Relaxed structures from a DFT study of an adatom of Ti on free-standing monolayer PdS2 (pentagonal)

They can include metastable forms and reference structures, such as a clean host or a free molecule. Learned potentials proposed many of the starting structures, and made any amorphous part.

A slab (Pd24S48Ti, charge +2), relaxed in r2SCAN+rVV10:
73
Lattice="16.2222 11.0517 0 -16.2222 11.0517 0 0 0 17" pbc="T T F"
S -1.082 1.257 6.975
S -2.678 4.064 7.182
S -6.571 6.82 7.249
S 9.618 12.297 7.167
S 8.024 15.064 7.231
S -1.108 6.774 7.436
S 8.094 9.457 7.408
S -8.147 9.566 7.43
S 4.251 12.254 7.445
S 2.67 9.477 7.512
S -2.703 9.561 7.487
S 4.261 17.785 7.527
S 2.645 3.937 7.602
S 4.247 6.719 7.551
S 9.729 6.757 7.609
S -6.535 12.32 7.572
S -1.123 12.31 7.616
S -8.123 15.037 7.582
S 2.654 15.011 7.557
Pd 12.811 11.748 7.661
S -12.031 12.235 7.651
S -13.596 9.469 7.84
Pd 10.191 14.478 7.788
S -2.7 15.103 7.765
Pd -3.292 6.167 7.936
S 13.748 9.54 7.871
Pd 7.53 11.648 7.95
S -1.016 17.845 7.941
Pd -0.597 3.334 8.004
Pd -8.688 6.153 7.967
Pd -5.992 8.929 8.031
Pd 4.834 8.887 8.133
Pd 10.273 8.956 8.103
Pd 4.834 14.408 8.075
Pd 4.802 3.348 8.238
Pd 2.095 6.108 8.201
Pd 7.548 6.141 8.196
Pd -11.385 8.877 8.212
Pd -0.573 8.906 8.167
Pd 2.129 11.633 8.176
Pd -8.697 11.687 8.179
Pd -3.277 11.687 8.222
Pd -5.976 14.453 8.281
Pd 2.173 17.133 8.344
S -3.876 2.835 8.355
Pd -0.557 14.429 8.364
S -5.474 5.557 8.5
S 10.734 11.179 8.528
Pd -14.105 11.637 8.534
Pd -3.223 17.255 8.455
S 7.012 13.814 8.587
S -9.202 8.282 8.712
S -3.855 8.282 8.683
S 5.412 11.053 8.709
S 5.437 16.551 8.731
S -0.089 5.499 8.757
S 5.392 5.515 8.83
S 1.57 8.276 8.835
S 6.996 8.308 8.776
S -5.437 11.041 8.818
Pd -0.389 19.938 8.808
S 1.505 2.787 8.938
S -10.823 11.028 8.867
S -0.014 11.042 8.866
S -9.251 13.822 8.868
S 1.618 13.769 8.89
S -5.409 16.617 8.941
Ti 14.875 11.496 9.009
S -3.846 13.817 8.964
S -3.847 19.448 9.013
S 0.07 16.517 9.131
S 1.785 19.202 9.23
S -15.753 10.776 10.025

A slab (Pd24S48Ti), relaxed in r2SCAN+rVV10:
73
Lattice="16.2222 11.0517 0 -16.2222 11.0517 0 0 0 17" pbc="T T F"
S -2.005 20.358 6.869
Ti 12.65 9.684 8.328
S -1.136 17.696 8.273
S -1.246 1.254 8.397
S 2.675 3.993 8.447
S -13.542 9.475 8.396
S -11.94 12.28 8.42
S -6.552 12.284 8.443
S -1.121 12.259 8.425
S -2.738 15.018 8.395
S -1.143 6.75 8.5
S -6.558 6.758 8.532
S 4.285 6.76 8.509
S -8.15 9.512 8.468
S -2.724 9.513 8.459
S 2.704 9.51 8.525
S 4.3 12.274 8.549
S 2.7 15.031 8.491
S -8.133 15.052 8.488
S 4.279 17.789 8.5
S -2.804 4.02 8.648
S 9.722 6.761 8.602
S 8.109 15.025 8.628
S 8.151 9.534 8.668
Pd -0.55 19.888 8.689
S 9.739 12.298 8.829
Pd -14.114 11.643 8.967
Pd -0.616 3.375 9.13
Pd 4.823 3.375 9.102
Pd 2.127 6.134 9.135
Pd -11.406 8.899 9.116
Pd -5.999 8.927 9.125
Pd -0.574 8.903 9.126
Pd -8.698 11.668 9.103
Pd -3.275 11.668 9.075
Pd 2.135 11.663 9.148
Pd -5.983 14.425 9.114
Pd -0.581 14.414 9.06
Pd -3.253 17.152 9.111
Pd 2.112 17.185 9.093
Pd -8.703 6.146 9.194
Pd 7.552 6.138 9.187
Pd -3.287 6.196 9.195
Pd 4.848 8.904 9.193
Pd 4.833 14.428 9.202
Pd 7.562 11.673 9.331
Pd 10.291 8.882 9.373
Pd 12.956 11.751 9.394
Pd 10.241 14.49 9.399
S -0.05 22.025 9.467
S 1.537 2.718 9.669
S -10.856 11.062 9.739
S -5.429 11.077 9.737
S -3.823 13.812 9.723
S -0.049 16.58 9.678
S 1.501 19.345 9.678
S -0.022 5.519 9.779
S 5.389 5.517 9.784
S -9.257 8.311 9.787
S 1.567 8.284 9.795
S -3.841 8.354 9.797
S -0.026 11.06 9.755
S -9.254 13.814 9.759
S 1.553 13.818 9.761
S -5.38 16.538 9.826
S 5.367 16.592 9.835
S -5.443 5.622 9.893
S 6.988 8.275 9.879
S 5.381 11.053 9.868
S 6.964 13.832 9.919
S -3.719 19.249 10.038
S -3.828 2.977 10.131
S 10.857 11.021 10.104

A slab (Pd24S48Ti), relaxed in r2SCAN+rVV10:
73
Lattice="16.2222 11.0517 0 -16.2222 11.0517 0 0 0 17" pbc="T T F"
S -0.495 1.57 6.824
S -2.746 4.014 7.75
S -1.089 6.775 7.938
S -6.561 6.745 7.963
S -8.144 9.524 7.993
S -2.703 9.555 7.962
S -6.54 12.311 8.028
S 2.702 4.006 8.054
S 2.687 9.519 8.144
S -11.993 12.259 8.081
S -1.115 12.323 8.101
S -8.123 15.076 8.12
S 4.266 6.76 8.154
S 4.275 12.275 8.21
S 2.684 15.035 8.189
S 8.103 14.999 8.169
S -2.71 15.102 8.191
S 4.267 17.793 8.174
Pd -0.482 3.462 8.283
S 9.696 6.791 8.263
S -13.583 9.492 8.304
S 8.089 9.504 8.299
S 9.672 12.217 8.349
S 13.565 9.532 8.387
S -1.114 17.881 8.358
Pd -3.251 6.159 8.481
Pd -5.982 8.907 8.592
Pd 4.825 3.368 8.724
Pd -8.671 6.133 8.722
Pd 2.108 6.146 8.744
Pd -0.576 8.918 8.667
Pd -8.688 11.675 8.668
Pd -3.274 11.686 8.672
Ti -1.134 1.042 8.841
Pd 7.528 6.147 8.842
Pd -11.389 8.899 8.78
Pd 4.813 8.899 8.846
Pd 2.114 11.666 8.805
Pd -5.98 14.442 8.763
Pd 4.836 14.432 8.839
Pd 10.272 14.426 8.755
Pd -0.573 14.452 8.834
Pd 12.815 11.621 8.91
Pd -14.087 11.672 8.915
Pd 7.494 11.666 8.905
Pd -3.273 17.224 8.946
Pd 2.142 17.176 8.89
Pd 10.216 8.918 9.027
S -3.693 2.854 9.247
S -5.372 5.55 9.209
S -3.825 8.292 9.203
Pd -0.517 19.978 9.154
S 1.543 2.825 9.33
S -0.095 5.538 9.306
S -9.212 8.303 9.325
S -5.427 11.045 9.275
S 5.37 5.503 9.423
S 1.543 8.293 9.403
S -10.824 11.066 9.356
S -0.051 11.056 9.39
S -9.244 13.809 9.361
S -3.838 13.81 9.402
S 5.419 16.589 9.447
S 6.944 8.275 9.55
S 5.344 11.048 9.533
S 1.571 13.81 9.476
S 6.981 13.831 9.504
S -5.43 16.568 9.513
S 0 16.575 9.568
S 1.656 19.29 9.669
S -3.827 19.355 9.67
S 10.599 11.072 9.823
S -15.948 10.921 10.176

A slab (Pd24S48Ti), relaxed in r2SCAN+rVV10:
73
Lattice="16.2222 11.0517 0 -16.2222 11.0517 0 0 0 17" pbc="T T F"
S -2.276 20.222 6.853
S -1.314 1.317 8.127
S -1.139 17.603 8.128
S -13.502 9.483 8.214
S -8.149 9.517 8.331
S -11.971 12.278 8.33
S -6.561 12.29 8.333
S -1.124 12.259 8.334
S -2.75 15.017 8.331
S 2.711 14.998 8.342
S 4.319 17.767 8.317
Pd -0.407 19.776 8.264
S 2.67 3.992 8.356
S -6.554 6.761 8.406
S -1.149 6.756 8.389
S 4.279 6.752 8.433
S -2.725 9.521 8.35
S 2.708 9.497 8.436
S -8.13 15.065 8.403
S 4.312 12.25 8.459
S 8.11 15.018 8.53
S -2.835 4.042 8.55
S 9.728 6.777 8.562
S 8.176 9.539 8.622
Pd -14.139 11.632 8.827
S 9.725 12.308 8.759
Pd 2.15 17.161 8.91
Pd -0.639 3.383 8.974
Pd 4.81 3.367 9.014
Pd 2.114 6.128 9.048
Pd -11.388 8.887 8.951
Pd -6.002 8.933 9
Pd -0.578 8.904 9.024
Ti 13.577 9.668 8.958
Pd -8.709 11.67 8.979
Pd -3.28 11.671 8.976
Pd 2.139 11.653 9.048
Pd -5.987 14.422 9.028
Pd -0.576 14.406 8.968
Pd -8.696 6.144 9.067
Pd 7.554 6.14 9.123
Pd -3.294 6.218 9.088
Pd 4.85 8.893 9.119
Pd 4.839 14.415 9.082
Pd -3.264 17.142 9.075
S 16.065 10.943 9.152
Pd 12.838 11.863 9.151
Pd 10.301 8.908 9.317
Pd 7.557 11.677 9.271
Pd 10.235 14.51 9.322
S 1.505 2.702 9.538
S 1.543 19.328 9.458
S -9.25 8.31 9.65
S -10.864 11.042 9.618
S -5.441 11.077 9.624
S -3.831 13.805 9.648
S 1.567 13.813 9.643
S -0.004 16.57 9.554
S -0.043 5.515 9.671
S 5.385 5.506 9.701
S 1.559 8.279 9.704
S -3.848 8.372 9.69
S -0.025 11.057 9.659
S -9.258 13.81 9.654
S 5.372 16.587 9.692
S -5.452 5.646 9.792
S 6.991 8.277 9.817
S 5.381 11.04 9.797
S 6.961 13.841 9.835
S -5.391 16.523 9.769
S 10.853 11.037 10.009
S -3.827 3.031 10.082
S -3.834 19.181 10.147

A slab (Pd24S48Ti, net moment 2 μB), relaxed in r2SCAN+rVV10:
73
Lattice="16.2222 11.0517 0 -16.2222 11.0517 0 0 0 17" pbc="T T F"
S -1.103 1.27 6.84
S 13.58 9.495 6.85
S -2.75 4.008 6.982
S -1.124 6.798 7.042
S 2.734 4.031 7.065
S -6.574 6.738 7.112
S -2.713 9.553 7.144
S -8.16 9.511 7.178
S -11.931 12.269 7.165
S -6.545 12.266 7.223
S 8.059 15.029 7.228
S 4.332 6.797 7.259
S -13.576 9.485 7.29
S 2.741 9.558 7.309
S 9.658 12.265 7.263
S 4.308 12.289 7.437
S -1.131 12.35 7.379
S -8.11 15.061 7.395
S 4.224 17.783 7.365
S 2.66 15.063 7.484
Pd -0.584 3.407 7.578
Pd 13.014 11.684 7.596
S -2.778 15.108 7.65
Pd -3.275 6.151 7.676
S 8.307 9.491 7.683
Pd 4.829 3.377 7.834
Pd 2.147 6.163 7.761
S 9.766 6.708 7.847
Pd -5.996 8.881 7.771
Pd -0.571 8.921 7.798
Pd -14.102 11.692 7.751
Pd 10.232 14.41 7.765
S -1.319 17.808 7.815
Pd -8.694 6.14 7.868
Pd -11.413 8.898 7.913
Pd -8.699 11.654 7.862
Pd -3.282 11.655 7.928
Pd -0.604 20.001 7.941
Pd 4.879 8.922 8.008
Pd 2.141 11.676 8.027
Pd 7.549 6.123 8.145
Pd 7.61 11.671 8.097
Pd -6.008 14.348 8.087
Pd 4.838 14.444 8.055
Pd 2.089 17.221 8.12
Pd -0.602 14.458 8.181
S -0.075 0.119 8.28
S -3.799 2.759 8.312
S 1.55 2.81 8.286
S -0.03 5.533 8.303
S -5.404 5.524 8.36
S -3.834 8.277 8.378
S -9.24 8.3 8.504
S 1.563 8.28 8.481
S -5.448 11 8.482
S -10.854 11.06 8.5
S 5.349 5.512 8.566
S -0.025 11.034 8.582
S -9.282 13.785 8.57
S 7.018 13.844 8.607
S 5.409 16.606 8.637
Pd 10.322 8.797 8.696
S 5.43 11.059 8.72
S 1.563 13.805 8.75
Pd -3.386 17.096 8.699
S 1.549 19.419 8.692
S 6.983 8.282 8.785
S -3.874 13.713 8.766
S -0.007 16.591 8.918
Ti 13.025 9.348 9.044
S 11.307 10.909 9.133
S -5.555 16.344 9.101
S -4.218 18.768 10.16

A slab (Pd24S48Ti, charge +1, net moment 1 μB), relaxed in r2SCAN+rVV10:
73
Lattice="16.2222 11.0517 0 -16.2222 11.0517 0 0 0 17" pbc="T T F"
S -1.124 1.308 6.906
S -2.677 4.081 7.07
S -6.577 6.826 7.126
S 9.646 12.268 7.141
S 8.022 15.054 7.125
S -1.098 6.785 7.346
S -8.155 9.572 7.328
S 2.675 9.473 7.43
S 8.113 9.458 7.387
S -2.705 9.572 7.386
S 4.256 12.25 7.357
S 4.246 17.792 7.447
S 4.247 6.712 7.504
S -6.544 12.33 7.493
S -1.127 12.32 7.537
S -8.126 15.049 7.548
S 2.649 15.008 7.46
S 2.623 3.931 7.583
S 9.727 6.758 7.605
S -12.061 12.242 7.592
Pd 12.858 11.758 7.708
Pd 10.194 14.471 7.68
S -2.693 15.118 7.745
Pd -3.289 6.179 7.824
S -13.604 9.46 7.823
Pd -0.613 3.373 7.922
Pd -8.69 6.151 7.851
Pd -5.998 8.933 7.918
Pd 7.538 11.648 7.897
S 13.797 9.564 7.993
Pd 4.833 14.407 7.978
S -1.034 17.854 7.984
Pd -11.388 8.878 8.137
Pd -0.576 8.917 8.069
Pd 4.833 8.885 8.073
Pd 10.279 8.95 8.116
Pd 2.132 11.631 8.085
Pd -8.705 11.687 8.094
Pd -3.281 11.69 8.136
Pd 4.785 3.347 8.2
Pd 2.089 6.113 8.151
Pd 7.542 6.144 8.175
Pd -5.981 14.452 8.234
S -3.879 2.863 8.263
Pd -0.55 14.422 8.309
Pd 2.178 17.12 8.286
S -5.468 5.557 8.362
S 10.762 11.18 8.54
Pd -14.117 11.621 8.527
S 7.012 13.82 8.496
Pd -3.235 17.25 8.469
S -9.201 8.277 8.605
S -3.862 8.288 8.572
S 5.412 11.057 8.634
S 5.442 16.549 8.627
S -0.099 5.523 8.698
S 6.988 8.314 8.743
S -5.442 11.036 8.718
S 5.382 5.513 8.794
S 1.561 8.284 8.751
S -10.83 11.029 8.787
S -0.012 11.044 8.776
S -9.265 13.812 8.807
S 1.63 13.762 8.804
S 1.453 2.774 8.904
S -3.85 13.806 8.907
S -5.426 16.604 8.941
Pd -0.364 19.883 8.915
Ti 15.003 11.512 8.988
S -3.869 19.427 9.048
S 0.086 16.491 9.104
S 1.814 19.175 9.226
S -15.669 10.729 10.094

A slab (Pd24S48Ti, charge +1, net moment 1 μB), relaxed in r2SCAN+rVV10:
73
Lattice="16.2222 11.0517 0 -16.2222 11.0517 0 0 0 17" pbc="T T F"
S -1.116 1.267 6.952
S -2.726 4.025 6.986
S 13.469 9.472 6.996
S -6.589 6.764 7.089
S -1.107 6.798 7.091
S 2.729 4.015 7.239
S -8.18 9.533 7.235
S -2.701 9.545 7.176
S 9.648 12.283 7.184
S 8.044 15.045 7.171
S -6.565 12.275 7.329
S 4.344 6.786 7.408
S -13.604 9.508 7.407
S 2.769 9.537 7.397
S -11.972 12.272 7.358
S -1.12 12.32 7.407
S 4.215 17.793 7.392
S 4.324 12.276 7.465
S -8.124 15.059 7.547
S 2.665 15.054 7.506
Pd 12.966 11.726 7.614
Pd -0.589 3.408 7.672
Pd -3.278 6.158 7.679
Pd 10.219 14.427 7.698
S -2.78 15.053 7.651
Pd -6.007 8.888 7.795
S 8.37 9.474 7.81
S -1.28 17.747 7.766
Pd -8.703 6.148 7.854
Pd 2.148 6.159 7.891
Pd -0.559 8.917 7.855
Pd -14.144 11.696 7.942
Pd 4.822 3.373 8.016
S 9.775 6.718 8.002
Pd -11.434 8.895 7.999
Pd -3.277 11.638 7.97
Pd -8.715 11.658 7.98
Pd -0.657 19.972 7.995
Pd 4.91 8.927 8.112
Pd 2.161 11.665 8.073
Pd 7.652 11.676 8.117
Pd 4.846 14.44 8.057
Pd 2.085 17.206 8.146
Pd -6.009 14.345 8.197
Pd -0.596 14.43 8.196
S -3.817 2.804 8.298
S -5.424 5.536 8.325
Pd 7.565 6.128 8.304
S -0.045 5.542 8.387
S -3.842 8.274 8.394
S 16.073 11.147 8.416
S 1.523 2.822 8.47
S -9.249 8.291 8.54
S -5.443 10.989 8.545
S 1.569 8.285 8.575
S -10.863 11.04 8.643
S -0.012 11.029 8.632
S 7.039 13.855 8.568
S 5.41 16.603 8.64
S 5.362 5.515 8.726
S -9.281 13.779 8.732
Pd -3.336 17.051 8.664
S 1.499 19.391 8.744
Pd 10.388 8.793 8.835
S 5.465 11.079 8.761
S -3.859 13.692 8.819
S 1.571 13.795 8.774
S 7.014 8.299 8.921
S -0.003 16.564 8.929
Ti 13.165 9.571 9.207
S -5.491 16.334 9.193
S 11.351 10.927 9.27
S -4.042 18.83 10.048

A slab (Pd24S48Ti, charge +1, net moment 1 μB), relaxed in r2SCAN+rVV10:
73
Lattice="16.2222 11.0517 0 -16.2222 11.0517 0 0 0 17" pbc="T T F"
S -2.064 20.38 6.898
Ti 12.55 9.687 8.292
S -1.131 17.692 8.275
S -13.541 9.499 8.42
S -1.125 12.263 8.434
S -2.746 15.017 8.411
S -1.252 1.267 8.453
S -2.763 4.035 8.528
S 2.687 3.996 8.467
S -6.563 6.765 8.483
S -1.139 6.765 8.467
S 4.291 6.76 8.521
S -8.15 9.521 8.467
S -2.723 9.519 8.451
S 2.707 9.514 8.515
S -11.943 12.276 8.471
S -6.553 12.286 8.47
S 4.299 12.276 8.533
S -8.137 15.047 8.517
S 2.696 15.032 8.489
S 4.282 17.79 8.483
S 9.718 6.756 8.612
S 8.102 15.022 8.596
S 8.129 9.509 8.657
Pd -0.578 19.891 8.703
S 9.743 12.266 8.753
Pd -14.117 11.657 9.029
Pd -0.593 3.39 9.095
Pd 4.826 3.373 9.139
Pd 2.13 6.144 9.132
Pd -3.292 6.19 9.142
Pd -11.406 8.897 9.121
Pd -5.996 8.923 9.113
Pd -0.572 8.911 9.116
Pd -8.698 11.669 9.13
Pd -3.278 11.668 9.089
Pd 2.136 11.667 9.143
Pd -5.984 14.426 9.142
Pd -0.584 14.418 9.068
Pd -3.251 17.159 9.114
Pd 2.114 17.188 9.086
Pd -8.703 6.144 9.161
Pd 7.549 6.135 9.211
Pd 4.847 8.906 9.197
Pd 4.833 14.43 9.186
Pd 7.563 11.661 9.292
Pd 10.246 14.471 9.288
Pd 10.267 8.877 9.384
Pd 13 11.738 9.495
S -0.068 22.022 9.476
S 1.55 2.748 9.711
S -3.822 13.813 9.748
S -0.045 16.583 9.681
S 1.488 19.347 9.66
S -0.024 5.535 9.751
S 5.387 5.519 9.808
S -5.452 5.61 9.823
S -9.253 8.305 9.775
S -3.838 8.34 9.774
S 1.571 8.295 9.789
S -10.852 11.051 9.776
S -5.43 11.069 9.755
S -0.025 11.063 9.757
S -9.25 13.814 9.798
S 1.554 13.821 9.764
S -5.375 16.547 9.841
S 5.369 16.595 9.819
S -3.823 2.942 9.937
S 6.98 8.275 9.899
S 5.384 11.061 9.854
S 6.968 13.822 9.881
S -3.717 19.277 10.008
S 10.831 11.037 10.102

A slab (Pd24S48Ti, charge +1, net moment 1 μB), relaxed in HSE06:
73
Lattice="16.2796 11.0471 0 -16.2796 11.0471 0 0 0 17" pbc="T T F"
S -1.122 1.264 6.967
S -2.728 4.022 7.018
S -6.611 6.756 7.123
S -1.121 6.795 7.105
S 13.553 9.486 7.06
S 2.746 4.021 7.211
S -8.193 9.522 7.234
S -2.704 9.54 7.184
S 9.655 12.296 7.222
S 8.087 15.036 7.216
S -12.01 12.268 7.318
S -6.59 12.268 7.302
S 4.348 6.79 7.392
S -13.634 9.503 7.392
S 2.779 9.539 7.397
S -1.125 12.32 7.407
S 4.232 17.782 7.399
S 4.331 12.271 7.483
S -8.152 15.053 7.518
S 2.684 15.051 7.514
S -2.774 15.063 7.641
Pd -0.582 3.411 7.662
Pd -3.286 6.16 7.69
Pd 13.037 11.72 7.665
Pd 10.259 14.427 7.736
Pd -6.022 8.888 7.789
Pd -0.562 8.917 7.846
S 8.373 9.469 7.804
S -1.273 17.753 7.803
Pd -8.73 6.147 7.865
Pd 2.157 6.162 7.864
Pd -3.285 11.641 7.944
Pd -14.176 11.695 7.9
Pd -8.739 11.654 7.941
Pd 4.842 3.375 7.965
S 9.785 6.721 7.977
Pd -11.465 8.894 7.972
Pd -0.634 19.972 8.009
Pd 4.916 8.926 8.103
Pd 2.165 11.664 8.063
Pd 7.653 11.673 8.117
Pd -6.034 14.344 8.146
Pd 4.862 14.437 8.06
Pd 2.104 17.202 8.143
Pd -0.593 14.431 8.184
S -3.824 2.807 8.31
S -5.43 5.542 8.334
Pd 7.58 6.125 8.27
S -0.11 0.103 8.387
S 1.54 2.825 8.413
S -0.03 5.542 8.36
S -3.857 8.28 8.379
S -9.285 8.295 8.515
S 1.57 8.286 8.542
S -5.452 10.998 8.499
S -10.89 11.045 8.581
S -0.007 11.032 8.604
S 7.047 13.849 8.574
S 5.435 16.601 8.626
S 5.382 5.513 8.671
S -9.322 13.776 8.669
S 1.571 13.796 8.749
Pd -3.35 17.049 8.653
S 1.521 19.394 8.717
Pd 10.386 8.781 8.821
S 5.472 11.075 8.76
S -3.885 13.702 8.759
S 7.021 8.29 8.888
S 0.015 16.558 8.917
S -5.51 16.336 9.129
Ti 13.176 9.527 9.246
S 11.406 10.899 9.271
S -4.128 18.804 10.033

A slab (Pd24S48Ti), relaxed in HSE06:
73
Lattice="16.2796 11.0471 0 -16.2796 11.0471 0 0 0 17" pbc="T T F"
S -2.019 20.355 6.879
Ti 12.714 9.687 8.33
S -1.142 17.687 8.289
S -1.241 1.25 8.416
S -13.575 9.466 8.424
S -11.98 12.27 8.445
S -2.735 15.01 8.413
S 2.697 3.99 8.465
S -1.15 6.746 8.524
S 4.296 6.756 8.541
S -8.169 9.501 8.505
S -2.724 9.506 8.486
S -6.58 12.273 8.468
S -1.127 12.25 8.452
S -8.157 15.041 8.519
S 2.722 15.021 8.532
S 4.294 17.776 8.544
S -6.586 6.749 8.574
S 9.739 6.751 8.635
S 2.721 9.504 8.56
S 4.31 12.266 8.595
S -2.798 4.019 8.667
S 8.171 9.519 8.707
S 8.14 15.017 8.67
Pd -0.536 19.879 8.676
S 9.751 12.289 8.84
Pd -14.155 11.637 8.969
Pd -0.611 3.372 9.13
Pd 4.843 3.37 9.111
Pd 2.137 6.13 9.141
Pd -11.441 8.892 9.136
Pd -6.016 8.918 9.141
Pd -0.574 8.898 9.136
Pd -8.726 11.658 9.116
Pd -3.284 11.661 9.08
Pd -6.004 14.414 9.119
Pd -0.58 14.407 9.068
Pd -3.266 17.143 9.11
Pd 2.125 17.176 9.111
Pd -8.73 6.141 9.223
Pd 7.574 6.129 9.208
Pd -3.293 6.191 9.205
Pd 4.862 8.896 9.219
Pd 2.144 11.657 9.167
Pd 4.852 14.42 9.232
Pd 10.309 8.87 9.379
Pd 7.581 11.663 9.353
Pd 13.001 11.754 9.388
Pd 10.28 14.48 9.406
S -0.029 22.014 9.451
S 1.545 2.718 9.651
S -10.883 11.057 9.736
S -5.437 11.07 9.726
S -3.842 13.807 9.704
S -0.04 16.573 9.664
S 1.506 19.338 9.671
S -0.012 5.516 9.765
S 5.411 5.511 9.783
S -9.293 8.308 9.794
S -3.858 8.348 9.792
S 1.566 8.278 9.79
S -0.019 11.054 9.751
S -9.293 13.805 9.755
S 1.552 13.812 9.762
S -5.391 16.526 9.814
S -5.446 5.61 9.892
S 6.999 8.265 9.89
S 5.404 11.046 9.883
S 6.986 13.823 9.93
S 5.396 16.584 9.85
S -3.772 19.24 10.012
S -3.845 2.978 10.121
S 10.893 11.012 10.058

A slab (Pd24S48Ti), relaxed in HSE06:
73
Lattice="16.2796 11.0471 0 -16.2796 11.0471 0 0 0 17" pbc="T T F"
S -2.269 20.226 6.878
S -1.145 17.607 8.13
S -1.311 1.303 8.162
S -13.529 9.481 8.226
S -8.165 9.515 8.349
S -2.722 9.517 8.349
S -1.13 12.253 8.331
S -2.747 15.016 8.332
S 2.734 14.989 8.336
S 4.336 17.759 8.321
Pd -0.396 19.772 8.255
S 2.696 3.986 8.374
S -6.58 6.76 8.405
S -1.149 6.753 8.388
S 2.728 9.489 8.444
S -12.008 12.27 8.356
S -6.587 12.286 8.357
S -8.152 15.055 8.446
S -2.821 4.04 8.537
S 4.295 6.745 8.458
S 4.323 12.241 8.462
S 8.141 15.011 8.522
S 9.747 6.767 8.598
S 8.196 9.526 8.646
Pd -14.176 11.627 8.831
S 9.745 12.292 8.759
Pd -11.417 8.882 8.948
Pd -0.572 14.401 8.945
Pd 2.168 17.152 8.891
Pd -0.631 3.379 8.97
Pd 4.834 3.364 9.029
Pd 2.127 6.124 9.043
Pd -6.016 8.928 8.988
Pd -0.574 8.9 9.008
Ti 13.625 9.658 8.967
Pd 2.15 11.647 9.03
Pd -8.733 11.664 8.992
Pd -3.285 11.666 8.962
Pd -6.003 14.415 9.037
Pd -8.72 6.14 9.053
Pd 7.577 6.134 9.148
Pd -3.296 6.212 9.061
Pd 4.866 8.888 9.125
Pd 4.86 14.407 9.066
Pd -3.274 17.138 9.07
S -0.129 21.981 9.144
Pd 12.889 11.845 9.167
Pd 10.318 8.9 9.33
Pd 7.578 11.669 9.265
Pd 10.272 14.501 9.289
S 1.557 19.316 9.427
S 1.518 2.705 9.524
S 0.013 16.561 9.51
S -0.032 5.514 9.641
S -9.281 8.304 9.629
S -10.888 11.034 9.609
S -5.441 11.071 9.601
S -0.015 11.055 9.623
S -3.843 13.801 9.618
S 1.57 13.808 9.601
S 5.408 5.503 9.704
S -5.453 5.636 9.743
S 1.561 8.277 9.676
S -3.861 8.364 9.651
S -9.294 13.801 9.661
S 5.406 16.578 9.661
S 7.003 8.275 9.818
S 5.402 11.04 9.779
S 6.983 13.838 9.802
S -5.396 16.516 9.764
S -3.853 3.032 10.03
S 10.881 11.034 9.988
S -3.87 19.177 10.122

A slab (Pd24S48Ti, net moment 2 μB), relaxed in HSE06:
73
Lattice="16.2796 11.0471 0 -16.2796 11.0471 0 0 0 17" pbc="T T F"
S -1.122 1.27 6.873
S 13.673 9.507 6.903
S -2.756 4.003 7.029
S 2.749 4.032 7.076
S -1.139 6.794 7.08
S -6.599 6.735 7.155
S -8.177 9.505 7.209
S -2.718 9.547 7.182
S -11.97 12.266 7.169
S 4.334 6.794 7.278
S -13.602 9.48 7.292
S 2.752 9.554 7.333
S -6.575 12.262 7.25
S 9.677 12.27 7.299
S 8.097 15.022 7.263
S -1.143 12.345 7.406
S -8.141 15.053 7.431
S 4.238 17.774 7.379
S 4.312 12.28 7.455
S 2.676 15.057 7.495
Pd -0.585 3.406 7.589
Pd 13.066 11.673 7.636
Pd -3.288 6.149 7.703
S 8.329 9.486 7.681
Pd -14.139 11.69 7.732
S -2.781 15.11 7.675
Pd 4.844 3.377 7.832
Pd 2.151 6.163 7.764
Pd -6.015 8.88 7.791
Pd -0.574 8.919 7.814
Pd 10.266 14.412 7.798
S -1.328 17.814 7.849
Pd -8.725 6.138 7.882
S 9.764 6.704 7.886
Pd -11.445 8.895 7.908
Pd -8.729 11.65 7.869
Pd -3.294 11.654 7.939
Pd -0.571 19.998 7.929
Pd 4.89 8.922 8.012
Pd 2.146 11.674 8.031
Pd 7.624 11.666 8.099
Pd -6.035 14.346 8.096
Pd 4.852 14.437 8.055
Pd 2.102 17.216 8.115
Pd 7.56 6.12 8.161
Pd -0.605 14.458 8.186
S -0.045 0.117 8.252
S -3.823 2.756 8.325
S 1.555 2.807 8.26
S -0.021 5.531 8.3
S -5.417 5.528 8.376
S -3.854 8.278 8.386
S -9.279 8.297 8.499
S 1.562 8.279 8.474
S -5.458 11.003 8.478
S -10.885 11.058 8.478
S 5.361 5.511 8.558
S -0.019 11.036 8.577
S -9.329 13.777 8.564
S 7.028 13.836 8.599
S 5.431 16.598 8.622
Pd 10.322 8.783 8.702
S 5.445 11.055 8.712
S 1.561 13.807 8.733
Pd -3.413 17.091 8.717
S 1.57 19.415 8.671
S 6.998 8.286 8.77
S -3.898 13.717 8.75
S 0 16.591 8.902
Ti 13.092 9.346 9.099
S 11.335 10.898 9.131
S -5.57 16.342 9.098
S -4.322 18.764 10.127
